Relaxed structures: Cmcm MgTi2O5(023) on Cmcm Ta3N5(023)

1 cell of MgTi2O5(023) on 1 of Ta3N5(023), with [100] along [100]; the film is strained by +4.7% and +3.8% in the plane and −3.1% along its normal. The learned potential PET-MAD placed the film on the substrate, for up to three pairs of terminations. DFT then relaxed up to 6 Å on each side of the interface, with the rest of the substrate held and the rest of the film rigid, and the same atoms of each slab alone.

The strained slab of Cmcm MgTi2O5(023) alone (14 Mg, 70 O and 28 Ti atoms), relaxed in r2SCAN+rVV10:
112
Lattice="3.874 0 0 1.937 18.4787 0 0 0 32" pbc="T T F"
O 1.94 4.608 6.844
O 3.877 10.449 7.249
O 1.939 7.589 7.364
O 3.877 2.417 7.612
Mg 3.876 8.421 7.57
Ti 1.94 3.052 7.782
O 3.879 14.126 7.83
Ti 1.939 5.948 8.14
Ti 3.878 11.943 8.067
O 1.942 12.432 8.202
Ti 1.936 14.51 8.303
Mg 3.877 0.647 8.539
O 3.875 6.131 8.575
O 1.943 16.326 8.612
O 1.94 0.811 8.872
O 1.939 3.985 9.226
O 3.879 8.617 9.52
O 3.879 11.585 9.902
O 1.94 14.37 10.091
O 1.934 6.47 10.241
Mg 1.941 12.22 10.33
Ti 3.909 6.783 10.465
Ti 1.958 16.27 10.537
O 1.939 18.386 10.52
Ti 1.941 0.416 10.761
O 3.873 16.647 10.806
Ti 3.87 9.732 10.919
Mg 1.943 4.324 11.115
O 1.943 10.226 11.172
O 1.942 2.159 11.316
O 3.877 5.042 11.509
O 3.88 8.056 11.843
O 1.943 12.732 12.197
O 1.942 15.752 12.531
O 1.941 0.117 12.702
O 3.879 10.548 12.863
Mg 3.879 16.487 12.93
Ti 1.942 1.88 13.246
O 1.942 4.108 13.191
Ti 1.943 10.963 13.166
Ti 3.879 4.583 13.438
O 3.879 2.355 13.493
Ti 1.943 13.978 13.519
Mg 3.879 8.455 13.755
O 3.879 14.395 13.822
O 3.88 6.346 13.983
O 1.942 9.19 14.153
O 1.942 12.209 14.504
O 3.88 16.926 14.839
O 1.942 1.466 15.188
O 3.878 4.311 15.359
O 1.942 14.741 15.52
Mg 3.879 2.201 15.587
O 3.879 8.301 15.849
Ti 3.88 15.156 15.824
Ti 3.879 6.074 15.904
Ti 1.942 8.776 16.096
O 1.942 6.548 16.15
Ti 3.88 18.171 16.176
Mg 1.942 12.649 16.413
O 3.879 0.109 16.479
O 1.943 10.539 16.64
O 3.879 13.383 16.81
O 3.88 16.402 17.161
O 3.88 2.641 17.496
O 3.879 5.66 17.845
O 1.941 8.504 18.016
O 1.942 0.455 18.177
Mg 1.942 6.394 18.244
Ti 3.88 0.871 18.481
O 1.942 12.495 18.506
Ti 1.942 10.267 18.561
Ti 3.88 3.886 18.834
O 3.879 10.741 18.808
Ti 3.879 12.969 18.753
O 1.942 4.303 19.137
Mg 3.879 16.842 19.07
O 3.88 14.732 19.297
O 1.942 17.576 19.467
O 3.88 2.117 19.818
O 1.94 6.797 20.158
O 1.942 9.812 20.498
O 3.878 12.692 20.68
O 3.879 4.629 20.827
Mg 3.877 10.533 20.89
Ti 1.944 5.118 21.084
Ti 3.88 14.432 21.247
O 3.882 16.678 21.2
Ti 1.922 8.062 21.535
O 1.944 14.942 21.481
Ti 1.929 17.051 21.482
Mg 3.879 2.632 21.672
O 3.881 8.367 21.765
O 3.873 0.483 21.928
O 1.942 3.265 22.105
O 1.94 6.218 22.485
O 3.879 10.863 22.78
O 3.881 14.058 23.134
O 1.942 8.692 23.436
O 1.939 16.997 23.395
Mg 1.944 14.199 23.463
Ti 3.877 0.349 23.709
O 3.878 2.417 23.812
Ti 1.94 2.91 23.94
Ti 3.88 8.882 23.863
O 1.941 0.728 24.198
Ti 3.878 11.784 24.231
Mg 1.941 6.423 24.439
O 1.944 12.434 24.395
O 3.879 7.245 24.647
O 1.94 4.397 24.771
O 3.878 10.23 25.16
